Relaxed structures from a DFT study of a Si vacancy near the interface of pseudomorphic Si0.75Ge0.25 on Si(001)

They can include metastable forms and reference structures, such as a clean host or a free molecule. Learned potentials proposed many of the starting structures, and made any amorphous part.

A periodic cell (Ge30Si209, charge -4), relaxed in r2SCAN:
239
Lattice="12.174 0 0 0 12.174 0 0 0 32.9198" pbc="T T T"
Si 7.902 0.594 0.677
Si 11.549 1.853 0.684
Si 3.024 3.028 0.703
Si 6.664 4.282 0.678
Ge 10.327 5.471 0.706
Si 1.815 6.68 0.703
Si 5.454 7.919 0.698
Ge 9.105 9.13 0.704
Ge 0.615 10.305 0.685
Si 4.256 11.561 0.708
Ge 0.008 0.026 2.086
Si 3.654 1.215 2.078
Ge 7.304 2.442 2.078
Si 10.963 3.633 2.103
Si 2.4 4.848 2.059
Si 6.099 6.105 2.05
Si 9.742 7.309 2.12
Si 1.225 8.478 2.109
Si 4.85 9.736 2.085
Si 8.466 10.977 2.086
Ge 4.245 5.497 3.441
Si 7.905 6.709 3.438
Si 1.863 0.611 3.47
Si 5.466 1.797 3.462
Si 9.161 3.028 3.478
Si 0.6 4.276 3.462
Si 11.576 7.893 3.48
Si 3.037 9.137 3.471
Si 6.668 10.351 3.463
Ge 10.304 11.567 3.501
Si 6.093 0.005 4.845
Si 7.301 8.518 4.796
Si 10.98 9.711 4.838
Si 2.473 10.977 4.834
Si 9.727 1.246 4.899
Ge 1.216 2.438 4.877
Ge 4.875 3.628 4.884
Ge 8.536 4.88 4.859
Si 0.009 6.079 4.864
Si 3.617 7.323 4.85
Si 7.898 0.641 6.233
Si 1.831 6.687 6.238
Ge 5.489 7.891 6.221
Ge 9.143 9.082 6.215
Ge 0.631 10.37 6.24
Si 4.271 11.621 6.217
Si 11.544 1.828 6.284
Si 3.04 3.054 6.301
Si 6.714 4.256 6.276
Si 10.389 5.468 6.264
Si 3.674 1.233 7.64
Si 7.32 2.443 7.634
Si 2.446 4.886 7.641
Si 6.096 6.059 7.642
Si 9.737 7.253 7.637
Si 1.23 8.503 7.605
Ge 4.903 9.797 7.625
Ge 8.556 10.981 7.633
Si 0.018 0.033 7.665
Si 10.973 3.655 7.654
Si 1.857 0.634 9.017
Si 5.499 1.864 9.003
Si 9.143 3.037 9.015
Si 0.631 4.274 9.018
Si 4.283 5.455 9.011
Si 7.921 6.656 8.995
Ge 11.574 7.92 9.023
Ge 3.03 9.149 9.029
Si 6.735 10.369 9.034
Si 10.395 11.58 9.047
Ge 6.15 0.049 10.415
Si 9.752 1.22 10.39
Si 1.277 2.465 10.38
Si 4.901 3.659 10.408
Si 8.512 4.853 10.378
Si 0.048 6.082 10.409
Ge 3.693 7.275 10.447
Ge 7.341 8.511 10.405
Si 10.98 9.767 10.437
Si 2.415 10.993 10.411
Si 7.982 0.659 11.837
Ge 11.612 1.809 11.765
Si 3.076 3.067 11.777
Si 6.725 4.274 11.792
Ge 10.343 5.522 11.767
Si 1.834 6.681 11.821
Si 5.54 7.879 11.841
Si 9.166 9.167 11.81
Si 0.641 10.345 11.798
Ge 4.266 11.579 11.812
Si 3.647 1.26 13.172
Si 7.376 2.498 13.194
Ge 10.981 3.668 13.205
Si 2.483 4.871 13.173
Si 6.157 6.077 13.216
Si 9.735 7.351 13.185
Si 1.27 8.528 13.163
Ge 4.947 9.713 13.246
Si 8.554 10.983 13.179
Si 0.038 12.147 13.179
Si 1.86 0.584 14.532
Si 0.678 4.263 14.535
Si 4.305 5.487 14.549
Si 10.378 11.57 14.527
Ge 5.511 1.851 14.557
Si 9.144 3.151 14.633
Si 7.969 6.726 14.612
Ge 11.588 7.958 14.562
Si 3.065 9.105 14.583
Si 6.816 10.337 14.637
Ge 9.737 1.233 15.922
Ge 1.254 2.423 15.935
Si 3.726 7.298 15.94
Si 2.451 10.948 15.913
Si 6.109 12.159 15.941
Si 4.926 3.708 15.96
Ge 0.055 6.055 15.958
Si 10.945 9.802 15.952
Si 8.653 4.993 16.066
Si 7.475 8.533 16.052
Si 7.89 0.612 17.315
Si 11.572 1.823 17.326
Si 3.104 3.072 17.314
Si 6.762 4.33 17.319
Si 1.899 6.73 17.303
Si 5.56 7.924 17.299
Si 0.628 10.336 17.269
Si 4.266 11.551 17.279
Si 10.466 5.676 17.538
Si 9.343 9.052 17.507
Si 3.656 1.208 18.642
Si 10.982 3.665 18.649
Si 0.931 8.422 18.62
Si 4.794 9.704 18.646
Si 8.496 10.944 18.632
Si 12.148 12.141 18.646
Si 7.313 2.46 18.653
Si 2.475 4.894 18.666
Si 6.255 6.16 18.712
Si 10.647 7.612 19.32
Si 2.869 9.066 19.925
Si 1.806 0.591 19.988
Si 5.477 1.826 20.002
Si 9.139 3.068 20.014
Si 0.617 4.267 20.022
Si 4.335 5.51 19.997
Si 8.197 6.803 20.017
Si 6.651 10.315 19.994
Si 10.3 11.548 20.014
Si 11.955 6.171 21.132
Si 10.801 9.533 21.126
Si 1.198 2.418 21.347
Si 3.568 7.299 21.327
Si 2.364 10.901 21.318
Si 6.052 12.15 21.347
Si 9.71 1.216 21.352
Si 4.849 3.652 21.355
Si 8.49 4.891 21.366
Si 7.256 8.49 21.366
Si 1.658 6.686 22.574
Si 0.463 10.243 22.563
Si 7.879 0.595 22.709
Si 11.536 1.811 22.707
Si 3.01 3.037 22.703
Si 6.668 4.251 22.711
Si 10.338 5.45 22.693
Si 5.401 7.906 22.691
Si 9.082 9.137 22.694
Si 4.199 11.538 22.683
Si 3.608 1.196 24.05
Si 2.345 4.891 23.998
Si 9.697 7.289 24.037
Si 1.147 8.497 23.998
Si 12.115 12.095 23.99
Si 7.266 2.42 24.069
Si 10.924 3.637 24.07
Si 6.031 6.083 24.054
Si 4.82 9.729 24.06
Si 8.484 10.945 24.072
Si 1.764 0.566 25.379
Si 5.434 1.806 25.419
Si 9.096 3.027 25.427
Si 0.574 4.25 25.417
Si 4.186 5.474 25.384
Si 7.873 6.688 25.407
Si 11.52 7.899 25.403
Si 2.973 9.116 25.385
Si 6.651 10.338 25.422
Si 10.315 11.554 25.418
Si 9.71 1.204 26.788
Si 1.179 2.408 26.757
Si 4.815 3.647 26.758
Si 8.479 4.86 26.776
Si 12.135 6.079 26.776
Si 3.601 7.299 26.759
Si 7.269 8.509 26.778
Si 10.924 9.725 26.777
Si 2.39 10.939 26.766
Si 6.046 12.16 26.788
Si 7.878 0.595 28.144
Si 11.538 1.822 28.145
Si 3.005 3.024 28.129
Si 6.647 4.248 28.131
Si 10.309 5.467 28.139
Si 1.79 6.69 28.138
Si 5.435 7.9 28.127
Si 9.098 9.123 28.143
Si 0.574 10.339 28.142
Si 4.216 11.551 28.14
Si 3.622 1.21 29.507
Si 7.268 2.426 29.504
Si 10.929 3.648 29.514
Si 2.404 4.859 29.496
Si 6.045 6.075 29.498
Si 9.705 7.293 29.504
Si 1.193 8.517 29.508
Si 4.84 9.724 29.498
Si 8.494 10.95 29.512
Si 12.152 12.169 29.508
Si 1.804 0.603 30.878
Si 5.449 1.817 30.879
Si 9.098 3.034 30.871
Si 0.59 4.259 30.873
Si 4.227 5.468 30.874
Si 7.873 6.689 30.861
Si 11.538 7.901 30.862
Si 3.027 9.117 30.874
Si 6.664 10.34 30.868
Si 10.327 11.568 30.87
Si 9.725 1.216 32.244
Si 1.202 2.434 32.242
Si 4.838 3.646 32.247
Si 8.475 4.862 32.221
Si 0.002 6.092 32.233
Si 7.255 8.508 32.226
Si 10.936 9.731 32.206
Si 2.456 10.956 32.228
Si 6.069 12.165 32.243
Si 3.631 7.295 32.251

A periodic cell (Ge30Si209, charge -4), relaxed in r2SCAN:
239
Lattice="12.174 0 0 0 12.174 0 0 0 32.9198" pbc="T T T"
Si 7.922 0.589 0.68
Si 11.573 1.845 0.683
Si 3.046 3.022 0.7
Si 6.686 4.276 0.679
Ge 10.35 5.464 0.705
Si 1.833 6.673 0.699
Si 5.473 7.913 0.697
Ge 9.125 9.126 0.707
Ge 0.634 10.298 0.683
Si 4.274 11.555 0.708
Si 6.109 6.099 2.05
Ge 0.016 0.018 2.086
Si 3.663 1.208 2.077
Ge 7.314 2.436 2.079
Si 10.975 3.625 2.103
Si 2.41 4.841 2.056
Si 9.751 7.302 2.119
Si 1.232 8.469 2.107
Si 4.858 9.729 2.084
Si 8.475 10.971 2.088
Ge 4.249 5.5 3.439
Si 7.909 6.713 3.439
Si 1.866 0.614 3.469
Si 5.47 1.8 3.461
Si 9.166 3.033 3.478
Si 0.605 4.279 3.46
Si 11.578 7.896 3.48
Si 3.038 9.138 3.47
Si 6.67 10.354 3.464
Ge 10.306 11.572 3.502
Si 6.085 0.008 4.846
Si 3.609 7.324 4.849
Si 7.295 8.521 4.797
Si 10.971 9.714 4.836
Si 2.465 10.979 4.832
Si 9.718 1.25 4.9
Ge 1.207 2.439 4.875
Ge 4.867 3.63 4.884
Ge 8.528 4.882 4.859
Si 0 6.08 4.862
Si 7.882 0.655 6.235
Si 1.816 6.697 6.235
Ge 5.476 7.901 6.22
Ge 9.131 9.097 6.217
Ge 0.615 10.384 6.237
Si 4.256 11.632 6.215
Si 11.528 1.844 6.284
Si 3.026 3.064 6.297
Si 6.7 4.268 6.278
Si 10.374 5.481 6.265
Si 3.648 1.243 7.638
Si 7.295 2.456 7.638
Si 2.42 4.894 7.638
Si 6.072 6.069 7.643
Si 9.713 7.265 7.638
Si 1.202 8.514 7.598
Ge 4.877 9.806 7.621
Ge 8.532 10.996 7.636
Si 12.164 0.048 7.662
Si 10.946 3.669 7.656
Si 1.822 0.66 9.013
Si 5.465 1.882 9.003
Si 9.112 3.061 9.021
Si 0.601 4.293 9.019
Si 4.25 5.47 9.007
Si 7.893 6.676 8.998
Ge 11.546 7.942 9.023
Ge 2.995 9.169 9.02
Si 6.704 10.386 9.031
Si 10.366 11.608 9.051
Ge 6.111 0.063 10.412
Si 9.72 1.249 10.4
Si 1.238 2.486 10.386
Si 4.851 3.675 10.409
Si 8.467 4.875 10.387
Si 0.012 6.103 10.408
Ge 3.645 7.293 10.434
Ge 7.303 8.53 10.407
Si 10.94 9.791 10.435
Si 2.365 11.015 10.396
Si 7.942 0.681 11.834
Ge 11.576 1.844 11.786
Si 3.024 3.102 11.792
Si 6.664 4.298 11.793
Ge 10.305 5.548 11.765
Si 1.791 6.711 11.821
Si 5.483 7.905 11.826
Si 9.125 9.198 11.811
Si 0.594 10.378 11.798
Ge 4.204 11.613 11.79
Si 12.17 -0.001 13.194
Si 3.595 1.284 13.168
Si 7.316 2.514 13.184
Ge 10.944 3.712 13.226
Si 2.421 4.911 13.194
Si 6.061 6.099 13.207
Si 9.684 7.376 13.176
Si 1.218 8.559 13.158
Ge 4.861 9.743 13.208
Si 8.519 11.014 13.187
Si 1.817 0.62 14.545
Ge 5.452 1.878 14.555
Si 9.088 3.155 14.61
Si 0.625 4.33 14.586
Si 4.216 5.54 14.592
Si 7.888 6.737 14.557
Ge 11.535 7.992 14.557
Si 3.002 9.143 14.583
Si 6.713 10.395 14.572
Si 10.343 11.599 14.56
Si 6.07 0.02 15.941
Ge 9.712 1.277 15.947
Ge 1.214 2.467 15.945
Si 7.292 8.556 15.918
Si 2.417 10.982 15.92
Si 4.846 3.727 15.958
Si 8.532 4.987 16.005
Ge 12.164 6.142 16.02
Si 3.577 7.354 15.999
Si 10.929 9.816 15.976
Si 7.866 0.626 17.319
Si 3.044 3.117 17.344
Si 6.686 4.309 17.302
Si 5.465 7.947 17.281
Si 9.096 9.146 17.307
Si 0.613 10.404 17.311
Si 4.241 11.589 17.29
Si 11.548 1.905 17.355
Si 10.315 5.646 17.46
Si 1.758 6.852 17.464
Si 8.531 10.981 18.648
Si 12.141 0.043 18.657
Si 3.639 1.249 18.66
Si 7.296 2.465 18.656
Si 10.937 3.739 18.701
Si 2.385 4.944 18.702
Si 6.065 6.118 18.657
Si 4.872 9.762 18.652
Si 9.809 7.541 18.887
Si 1.019 8.679 18.88
Si 1.804 0.649 20.015
Si 5.48 1.827 20.015
Si 9.15 2.972 20.028
Si 4.246 5.507 20.026
Si 7.908 6.692 19.997
Si 3.035 9.176 19.991
Si 6.718 10.325 20.006
Si 10.445 11.275 19.994
Si 0.542 4.44 20.084
Si 11.255 8.838 20.696
Si 9.798 1.046 21.298
Si 1.187 2.511 21.354
Si 4.868 3.658 21.367
Si 8.541 4.841 21.359
Si 12.07 6.383 21.386
Si 3.62 7.332 21.374
Si 7.308 8.485 21.387
Si 2.438 10.975 21.378
Si 6.108 12.155 21.356
Si 9.326 8.988 22.495
Si 0.538 10.126 22.489
Si 7.968 0.538 22.69
Si 11.572 1.749 22.687
Si 3.041 3.03 22.718
Si 6.715 4.232 22.715
Si 10.376 5.441 22.725
Si 1.806 6.671 22.734
Si 5.468 7.894 22.72
Si 4.28 11.553 22.714
Si 8.623 10.815 23.939
Si 0.007 12.008 23.93
Si 7.333 2.377 24.048
Si 3.66 1.193 24.066
Si 10.962 3.583 24.051
Si 2.443 4.848 24.076
Si 6.093 6.06 24.075
Si 9.728 7.263 24.058
Si 1.246 8.515 24.062
Si 4.885 9.719 24.076
Si 1.805 0.523 25.356
Si 5.501 1.788 25.416
Si 9.144 2.996 25.424
Si 0.611 4.213 25.417
Si 4.272 5.443 25.435
Si 7.925 6.66 25.435
Si 11.578 7.876 25.402
Si 3.061 9.107 25.436
Si 6.772 10.294 25.363
Si 10.376 11.5 25.364
Si 1.22 2.364 26.745
Si 6.13 12.118 26.748
Si 9.761 1.152 26.753
Si 4.891 3.611 26.784
Si 8.529 4.824 26.785
Si 0.006 6.051 26.773
Si 3.667 7.276 26.789
Si 7.319 8.49 26.783
Si 10.973 9.699 26.768
Si 2.45 10.931 26.782
Si 7.934 0.569 28.131
Si 11.576 1.784 28.13
Si 3.05 2.993 28.121
Si 10.357 5.442 28.142
Si 1.834 6.663 28.139
Si 5.494 7.885 28.147
Si 9.148 9.104 28.142
Si 0.621 10.318 28.139
Si 4.29 11.536 28.127
Si 6.707 4.223 28.155
Si 3.675 1.186 29.501
Si 7.318 2.392 29.507
Si 10.968 3.615 29.505
Si 2.445 4.83 29.491
Si 6.093 6.055 29.51
Si 9.745 7.271 29.503
Si 1.229 8.494 29.506
Si 4.881 9.711 29.502
Si 8.534 10.928 29.511
Si 0.016 12.144 29.506
Si 1.844 0.585 30.869
Si 5.489 1.804 30.881
Si 9.138 3.015 30.873
Si 0.625 4.236 30.866
Si 4.262 5.452 30.873
Si 7.914 6.676 30.869
Si 11.572 7.885 30.861
Si 3.059 9.105 30.87
Si 6.701 10.33 30.871
Si 10.362 11.553 30.87
Si 9.753 1.199 32.247
Si 1.232 2.415 32.236
Si 4.868 3.632 32.246
Si 8.505 4.845 32.222
Si 0.028 6.072 32.226
Si 3.654 7.281 32.248
Si 7.282 8.496 32.229
Si 10.96 9.714 32.206
Si 2.48 10.94 32.227
Si 6.095 12.151 32.247

A periodic cell (Ge30Si209, charge -4), relaxed in r2SCAN:
239
Lattice="12.174 0 0 0 12.174 0 0 0 32.9198" pbc="T T T"
Si 7.931 0.603 0.68
Si 11.579 1.86 0.684
Si 3.054 3.038 0.701
Si 6.694 4.292 0.681
Ge 10.358 5.48 0.709
Si 1.845 6.69 0.702
Si 5.487 7.934 0.698
Ge 9.136 9.14 0.707
Ge 0.646 10.313 0.682
Si 4.285 11.572 0.706
Ge 0.018 0.027 2.086
Si 3.665 1.218 2.077
Ge 7.315 2.445 2.08
Si 10.974 3.634 2.105
Si 2.411 4.851 2.057
Si 6.111 6.11 2.05
Si 9.752 7.311 2.123
Si 1.234 8.48 2.109
Si 4.861 9.741 2.086
Si 8.477 10.979 2.088
Ge 4.251 5.499 3.438
Si 7.91 6.711 3.441
Si 1.867 0.614 3.468
Si 5.471 1.8 3.462
Si 9.166 3.032 3.48
Si 0.605 4.279 3.461
Si 11.58 7.896 3.482
Si 3.041 9.139 3.47
Si 6.673 10.353 3.466
Ge 10.308 11.57 3.502
Si 6.08 0.002 4.846
Si 3.602 7.317 4.848
Si 7.287 8.512 4.799
Si 10.964 9.707 4.838
Si 2.459 10.973 4.83
Si 9.713 1.243 4.902
Ge 1.2 2.434 4.875
Ge 4.861 3.625 4.884
Ge 8.521 4.875 4.864
Si 12.167 6.074 4.865
Si 7.878 0.637 6.236
Si 1.81 6.681 6.236
Ge 5.467 7.878 6.221
Ge 9.123 9.076 6.218
Ge 0.611 10.367 6.235
Si 4.251 11.614 6.213
Si 11.522 1.828 6.285
Si 3.019 3.049 6.297
Si 6.693 4.25 6.282
Si 10.367 5.465 6.269
Si 3.636 1.22 7.634
Si 7.284 2.432 7.64
Si 2.407 4.873 7.64
Si 9.695 7.243 7.644
Si 1.188 8.493 7.599
Ge 4.861 9.78 7.616
Ge 8.516 10.969 7.635
Si 12.154 0.025 7.659
Si 10.935 3.648 7.66
Si 6.055 6.042 7.65
Si 1.813 0.625 9.01
Si 5.453 1.846 9.002
Si 9.099 3.03 9.024
Si 0.591 4.264 9.022
Si 4.233 5.433 9.018
Si 7.874 6.645 9.005
Ge 11.532 7.911 9.023
Ge 2.982 9.138 9.02
Si 6.684 10.346 9.027
Si 10.354 11.57 9.042
Ge 6.077 0.014 10.405
Si 9.704 1.203 10.389
Si 1.227 2.446 10.382
Si 4.83 3.625 10.417
Si 8.443 4.838 10.392
Si 12.166 6.069 10.411
Ge 3.623 7.26 10.436
Ge 7.273 8.494 10.416
Si 10.922 9.755 10.436
Si 2.346 10.978 10.399
Si 7.917 0.618 11.806
Ge 11.565 1.788 11.767
Si 3.011 3.025 11.806
Si 6.637 4.256 11.8
Ge 10.283 5.506 11.767
Si 1.773 6.667 11.824
Si 5.449 7.868 11.841
Si 9.104 9.152 11.808
Si 0.578 10.328 11.798
Ge 4.18 11.56 11.805
Si 3.552 1.198 13.214
Si 7.28 2.436 13.151
Ge 10.923 3.647 13.197
Si 2.418 4.852 13.174
Si 6.022 6.059 13.219
Si 9.661 7.333 13.181
Si 1.194 8.51 13.168
Ge 4.811 9.694 13.244
Si 8.486 10.964 13.177
Si 12.153 12.124 13.189
Si 0.622 4.244 14.533
Si 10.318 11.549 14.53
Si 1.772 0.496 14.608
Ge 5.437 1.809 14.558
Si 9.055 3.063 14.553
Si 4.176 5.5 14.613
Si 7.854 6.701 14.557
Ge 11.515 7.935 14.564
Si 2.949 9.079 14.637
Si 6.685 10.347 14.576
Ge 9.688 1.214 15.927
Ge 1.206 2.404 15.929
Si 4.844 3.673 15.94
Si 8.489 4.883 15.919
Si 7.241 8.516 15.938
Ge 0.02 6.043 15.957
Si 10.902 9.788 15.956
Si 6.025 12.123 15.963
Si 3.49 7.283 16.06
Si 2.286 10.838 16.057
Si 7.847 0.576 17.319
Si 11.536 1.836 17.324
Si 3.063 3.034 17.311
Si 6.68 4.277 17.285
Si 10.302 5.49 17.288
Si 5.403 7.911 17.3
Si 9.09 9.104 17.276
Si 4.181 11.498 17.312
Si 1.647 6.788 17.548
Si 0.459 10.156 17.513
Si 7.3 2.444 18.643
Si 2.462 4.87 18.641
Si 6.16 6.127 18.649
Si 10.034 7.412 18.62
Si 12.133 12.163 18.639
Si 3.642 1.191 18.652
Si 10.971 3.685 18.652
Si 4.691 9.667 18.708
Si 8.478 10.922 18.659
Si 0.312 8.22 19.334
Si 8.09 6.768 19.925
Si 1.81 0.584 20.005
Si 5.481 1.824 20.002
Si 9.146 3.061 19.995
Si 0.653 4.276 20.016
Si 4.308 5.508 19.999
Si 2.752 9.026 20.023
Si 6.618 10.312 19.993
Si 10.332 11.559 20.019
Si 0.155 6.292 21.128
Si 11.176 9.661 21.132
Si 4.909 3.673 21.349
Si 8.593 4.929 21.318
Si 7.385 8.528 21.329
Si 9.755 1.233 21.351
Si 1.244 2.431 21.35
Si 3.697 7.335 21.367
Si 2.466 10.941 21.367
Si 6.111 12.171 21.353
Si 10.495 5.585 22.564
Si 9.299 9.141 22.574
Si 7.946 0.614 22.706
Si 11.594 1.841 22.708
Si 3.078 3.055 22.706
Si 6.761 4.29 22.685
Si 1.874 6.689 22.695
Si 5.554 7.92 22.691
Si 0.621 10.379 22.695
Si 4.291 11.577 22.71
Si 11.018 3.73 23.992
Si 9.811 7.329 23.999
Si 1.26 8.537 24.037
Si 8.614 10.935 24.001
Si 0.032 0.016 24.072
Si 3.693 1.232 24.068
Si 7.35 2.456 24.052
Si 2.473 4.88 24.07
Si 6.137 6.098 24.061
Si 4.926 9.744 24.053
Si 1.863 0.626 25.427
Si 5.525 1.846 25.42
Si 9.195 3.087 25.38
Si 0.645 4.275 25.418
Si 4.307 5.487 25.42
Si 7.985 6.712 25.388
Si 11.612 7.929 25.404
Si 3.086 9.14 25.406
Si 6.773 10.351 25.386
Si 10.385 11.58 25.421
Si 6.142 0.003 26.759
Si 9.78 1.248 26.762
Si 1.25 2.451 26.786
Si 4.91 3.664 26.787
Si 8.567 4.885 26.767
Si 0.034 6.103 26.777
Si 3.69 7.316 26.775
Si 7.358 8.527 26.763
Si 10.996 9.748 26.777
Si 2.478 10.965 26.776
Si 7.953 0.631 28.13
Si 11.599 1.839 28.146
Si 3.08 3.059 28.146
Si 6.738 4.274 28.14
Si 10.384 5.486 28.142
Si 1.863 6.709 28.141
Si 5.523 7.921 28.128
Si 9.17 9.142 28.142
Si 0.649 10.358 28.14
Si 4.307 11.576 28.132
Si 0.033 0.008 29.506
Si 3.685 1.225 29.504
Si 7.33 2.443 29.508
Si 10.984 3.661 29.517
Si 2.465 4.883 29.509
Si 6.112 6.094 29.503
Si 9.762 7.308 29.505
Si 1.25 8.532 29.508
Si 4.907 9.743 29.494
Si 8.554 10.973 29.501
Si 1.858 0.617 30.872
Si 5.502 1.837 30.88
Si 9.151 3.048 30.877
Si 0.641 4.272 30.876
Si 4.286 5.491 30.88
Si 7.93 6.706 30.868
Si 11.591 7.914 30.862
Si 3.083 9.134 30.868
Si 6.722 10.362 30.864
Si 10.379 11.581 30.869
Si 6.105 0.003 32.242
Si 9.761 1.222 32.246
Si 1.238 2.44 32.24
Si 4.875 3.658 32.248
Si 8.511 4.871 32.226
Si 0.037 6.1 32.234
Si 7.294 8.524 32.226
Si 10.971 9.739 32.206
Si 2.493 10.965 32.225
Si 3.669 7.311 32.254

A periodic cell (Ge30Si209, charge -3, net moment 1 μB), relaxed in r2SCAN:
239
Lattice="12.174 0 0 0 12.174 0 0 0 32.9198" pbc="T T T"
Si 7.93 0.603 0.68
Si 11.579 1.859 0.685
Si 3.053 3.038 0.702
Si 6.694 4.292 0.682
Ge 10.357 5.48 0.709
Si 1.845 6.69 0.702
Si 5.486 7.934 0.698
Ge 9.136 9.14 0.707
Ge 0.645 10.313 0.682
Si 4.284 11.572 0.706
Ge 0.018 0.027 2.086
Si 3.664 1.218 2.077
Ge 7.315 2.445 2.08
Si 10.974 3.634 2.104
Si 2.411 4.852 2.058
Si 6.111 6.111 2.051
Si 9.753 7.311 2.121
Si 1.235 8.481 2.107
Si 4.862 9.742 2.085
Si 8.477 10.98 2.087
Ge 4.251 5.499 3.439
Si 7.911 6.71 3.441
Si 1.866 0.613 3.469
Si 5.471 1.799 3.463
Si 9.165 3.031 3.48
Si 0.604 4.278 3.462
Si 11.582 7.896 3.481
Si 3.042 9.138 3.469
Si 6.673 10.353 3.466
Ge 10.309 11.569 3.502
Si 6.081 0.002 4.846
Si 3.604 7.317 4.848
Si 7.287 8.512 4.8
Si 10.965 9.707 4.838
Si 2.459 10.973 4.831
Si 9.713 1.242 4.902
Ge 1.201 2.434 4.876
Ge 4.862 3.625 4.885
Ge 8.523 4.875 4.864
Si 12.169 6.075 4.865
Si 7.878 0.636 6.237
Si 1.812 6.681 6.237
Ge 5.468 7.878 6.221
Ge 9.123 9.076 6.218
Ge 0.611 10.366 6.235
Si 4.252 11.613 6.213
Si 11.523 1.827 6.285
Si 3.019 3.048 6.296
Si 6.695 4.249 6.28
Si 10.369 5.464 6.268
Si 3.637 1.219 7.634
Si 7.285 2.431 7.641
Si 2.409 4.873 7.641
Si 6.057 6.042 7.649
Si 9.698 7.243 7.642
Si 1.189 8.493 7.599
Ge 4.862 9.779 7.616
Ge 8.517 10.968 7.635
Si 12.155 0.024 7.659
Si 10.936 3.647 7.66
Si 1.814 0.624 9.01
Si 5.454 1.844 9.003
Si 9.1 3.029 9.025
Si 0.592 4.263 9.023
Si 4.235 5.432 9.018
Si 7.876 6.644 9.005
Ge 11.533 7.91 9.023
Ge 2.984 9.137 9.02
Si 6.685 10.345 9.027
Si 10.355 11.568 9.042
Ge 6.078 0.012 10.406
Si 9.705 1.202 10.389
Si 1.228 2.445 10.383
Si 4.832 3.624 10.416
Si 8.445 4.838 10.393
Si 12.168 6.069 10.412
Ge 3.625 7.259 10.435
Ge 7.275 8.494 10.415
Si 10.924 9.754 10.436
Si 2.348 10.976 10.398
Si 7.917 0.617 11.805
Ge 11.566 1.786 11.767
Si 3.013 3.023 11.806
Si 6.638 4.254 11.8
Ge 10.285 5.505 11.768
Si 1.775 6.666 11.824
Si 5.452 7.867 11.839
Si 9.106 9.151 11.808
Si 0.579 10.327 11.798
Ge 4.181 11.558 11.804
Si 3.554 1.196 13.213
Si 7.282 2.434 13.151
Ge 10.925 3.645 13.197
Si 2.42 4.851 13.174
Si 6.023 6.059 13.219
Si 9.663 7.333 13.181
Si 1.195 8.51 13.168
Ge 4.813 9.693 13.244
Si 8.487 10.963 13.177
Si 12.154 12.123 13.189
Si 0.623 4.243 14.534
Si 10.319 11.549 14.531
Si 1.773 0.496 14.608
Ge 5.438 1.807 14.557
Si 9.057 3.061 14.553
Si 4.177 5.499 14.613
Si 7.855 6.7 14.557
Ge 11.517 7.934 14.564
Si 2.95 9.078 14.637
Si 6.686 10.346 14.576
Ge 9.689 1.213 15.927
Ge 1.207 2.403 15.929
Si 4.845 3.672 15.939
Si 8.49 4.882 15.919
Si 7.242 8.516 15.939
Ge 0.021 6.042 15.957
Si 10.903 9.787 15.956
Si 6.026 12.123 15.963
Si 3.491 7.282 16.06
Si 2.286 10.837 16.057
Si 7.847 0.576 17.318
Si 11.537 1.836 17.324
Si 3.063 3.033 17.31
Si 6.681 4.277 17.285
Si 10.304 5.49 17.287
Si 5.404 7.91 17.3
Si 9.091 9.104 17.276
Si 4.181 11.497 17.312
Si 1.647 6.787 17.547
Si 0.459 10.156 17.512
Si 7.3 2.444 18.643
Si 2.462 4.87 18.64
Si 6.161 6.127 18.649
Si 10.035 7.412 18.62
Si 12.133 12.162 18.639
Si 3.642 1.191 18.652
Si 10.971 3.685 18.652
Si 4.69 9.667 18.708
Si 8.477 10.922 18.66
Si 0.312 8.22 19.333
Si 8.09 6.768 19.926
Si 1.809 0.584 20.005
Si 5.48 1.824 20.002
Si 9.145 3.061 19.995
Si 0.653 4.277 20.016
Si 4.308 5.508 19.999
Si 2.75 9.027 20.024
Si 6.617 10.312 19.993
Si 10.331 11.56 20.02
Si 0.154 6.293 21.127
Si 11.176 9.662 21.132
Si 1.243 2.432 21.35
Si 4.908 3.673 21.35
Si 8.593 4.93 21.318
Si 7.384 8.529 21.329
Si 9.754 1.234 21.351
Si 3.696 7.335 21.366
Si 2.465 10.942 21.367
Si 6.109 12.172 21.354
Si 10.494 5.586 22.565
Si 9.298 9.142 22.573
Si 7.945 0.615 22.706
Si 11.593 1.842 22.708
Si 3.077 3.056 22.706
Si 6.76 4.291 22.685
Si 1.873 6.69 22.695
Si 5.552 7.921 22.691
Si 0.619 10.38 22.695
Si 4.289 11.578 22.71
Si 11.017 3.731 23.992
Si 9.809 7.33 23.999
Si 1.258 8.539 24.037
Si 8.613 10.936 24.001
Si 0.03 0.018 24.073
Si 3.691 1.233 24.068
Si 7.349 2.457 24.052
Si 2.471 4.881 24.07
Si 6.136 6.099 24.061
Si 4.925 9.745 24.053
Si 1.861 0.628 25.426
Si 5.522 1.847 25.42
Si 9.193 3.088 25.38
Si 0.643 4.276 25.418
Si 4.305 5.488 25.42
Si 7.984 6.713 25.388
Si 11.61 7.93 25.404
Si 3.084 9.141 25.406
Si 6.771 10.351 25.385
Si 10.383 11.581 25.422
Si 6.141 0.004 26.759
Si 9.778 1.25 26.763
Si 1.248 2.452 26.787
Si 4.908 3.666 26.787
Si 8.565 4.887 26.767
Si 0.033 6.104 26.778
Si 3.688 7.317 26.775
Si 7.357 8.529 26.763
Si 10.994 9.749 26.777
Si 2.476 10.967 26.775
Si 7.951 0.632 28.131
Si 11.597 1.84 28.147
Si 3.078 3.06 28.147
Si 6.736 4.275 28.14
Si 10.382 5.487 28.143
Si 1.861 6.71 28.141
Si 5.522 7.922 28.127
Si 9.168 9.143 28.143
Si 0.647 10.358 28.14
Si 4.306 11.576 28.131
Si 0.032 0.009 29.506
Si 3.685 1.226 29.504
Si 7.329 2.444 29.508
Si 10.983 3.662 29.517
Si 2.464 4.884 29.509
Si 6.111 6.096 29.503
Si 9.761 7.309 29.505
Si 1.249 8.533 29.508
Si 4.906 9.744 29.494
Si 8.553 10.975 29.501
Si 1.857 0.617 30.872
Si 5.501 1.838 30.88
Si 9.15 3.048 30.877
Si 0.64 4.272 30.876
Si 4.284 5.491 30.879
Si 7.929 6.706 30.868
Si 11.59 7.915 30.862
Si 3.083 9.134 30.867
Si 6.721 10.362 30.865
Si 10.377 11.581 30.869
Si 6.104 0.004 32.243
Si 9.76 1.223 32.247
Si 1.238 2.441 32.24
Si 4.874 3.659 32.249
Si 8.511 4.872 32.226
Si 0.036 6.101 32.234
Si 7.294 8.525 32.227
Si 10.97 9.74 32.207
Si 2.492 10.965 32.225
Si 3.668 7.312 32.253
